Relaxed point defects in Ga2SiS (I-42d)

Each is one defect in a periodic cell, named by the atoms that it adds and removes. Nearby atoms may have rearranged, and its site needn't be the most stable one. Unless it was free, the lattice is the bulk crystal's, which may come from another functional.

Cr in place of one Ga atom (CrGa23S12Si12, atomic moments summing to 2.7 μB), loosely relaxed in r2SCAN:
48
Lattice="2.7675 -8.3025 -5.6187 2.7675 8.3025 -5.6187 8.3025 -2.7675 5.6187" pbc="T T T"
Si 5.513 -2.754 -8.473
S 8.286 -0.144 -8.29
Ga 4.047 -4.022 -7.14
Ga 4.186 1.421 -7.065
Ga 6.848 -1.548 -6.937
S 5.494 -5.417 -5.782
Si 2.8 2.772 -5.668
Si 8.286 -2.819 -5.563
S 5.521 -0.027 -5.594
S 11.046 -0.043 -5.565
Si 8.302 2.763 -5.62
Si 2.864 -8.088 -5.453
Cr 4.642 -6.911 -4.202
Ga 6.914 -4.189 -4.196
Ga 12.545 -4.052 -4.207
Ga 4.038 -1.394 -4.238
Ga 9.581 -1.398 -4.17
Ga 6.969 1.388 -4.215
Ga 4.085 4.172 -4.246
Si 2.853 -5.732 -2.965
Si 8.239 -5.598 -2.801
S 5.488 -2.769 -2.831
S 11.016 -2.779 -2.786
Si 2.738 0.011 -2.837
Si 8.271 0.015 -2.786
S 5.536 2.81 -2.834
Ga 4.132 -4.294 -1.471
Ga 4.128 1.377 -1.485
Ga 9.737 -9.726 -1.37
Ga 9.586 -4.205 -1.408
Ga 6.846 -1.301 -1.406
Ga 9.695 1.339 -1.412
Ga 6.919 4.225 -1.389
Ga 6.919 -6.934 -1.339
Ga 1.386 -1.231 -1.316
Si 11.003 -5.524 -0.036
S 2.787 -2.78 -0.009
S 8.246 -2.743 -0.012
Si 5.464 0.059 -0.019
S 8.339 2.806 0.002
Ga 9.791 -6.971 1.411
Ga 6.868 -4.173 1.419
Ga 4.232 -1.399 1.425
Ga 9.745 -1.374 1.352
Ga 6.846 1.421 1.36
S 8.272 0.019 2.731
S 8.336 -5.523 2.848
Si 5.584 -2.774 2.851

Cr in place of one Ga atom (CrGa23S12Si12, charge +2, atomic moments summing to 1.5 μB), loosely relaxed in r2SCAN:
48
Lattice="2.7675 -8.3025 -5.6187 2.7675 8.3025 -5.6187 8.3025 -2.7675 5.6187" pbc="T T T"
Si 5.542 -2.794 -8.459
S 8.277 -0.067 -8.402
Ga 4.087 -4.076 -7.087
Ga 4.139 1.373 -7.065
Ga 6.847 -1.492 -6.993
Si 2.794 2.783 -5.669
S 5.488 -5.52 -5.626
Si 8.285 -2.818 -5.612
S 5.522 -0.017 -5.622
S 11.031 0 -5.587
Si 2.811 -8.19 -5.503
Ga 4.116 4.152 -4.266
Cr 4.36 -6.912 -4.177
Ga 6.935 -4.147 -4.183
Ga 12.48 -4.128 -4.205
Ga 4.069 -1.398 -4.22
Ga 9.586 -1.405 -4.217
Ga 6.968 1.388 -4.239
Si 2.775 -5.617 -2.919
Si 8.287 -5.564 -2.81
S 5.515 -2.758 -2.813
S 11.02 -2.798 -2.798
Si 2.754 0.008 -2.824
Si 8.283 0.009 -2.817
S 5.528 2.782 -2.837
Si 8.324 5.526 -2.786
Ga 4.141 -4.237 -1.464
Ga 4.162 1.322 -1.462
Ga 9.677 -9.702 -1.384
Ga 6.909 -6.876 -1.391
Ga 9.616 -4.21 -1.391
Ga 1.401 -1.27 -1.356
Ga 6.911 -1.318 -1.414
Ga 9.687 1.335 -1.442
Ga 6.913 4.19 -1.423
Si 5.52 -5.522 -0.01
Si 11.048 -5.54 -0.004
S 2.787 -2.769 -0.02
S 8.291 -2.75 -0.001
Si 5.53 0.027 -0.011
S 8.327 2.777 -0.008
Ga 9.692 -6.895 1.403
Ga 6.865 -4.144 1.388
Ga 4.233 -1.393 1.383
Ga 9.763 -1.375 1.364
Ga 6.871 1.396 1.382
S 8.301 -5.496 2.838
S 8.294 0.007 2.777
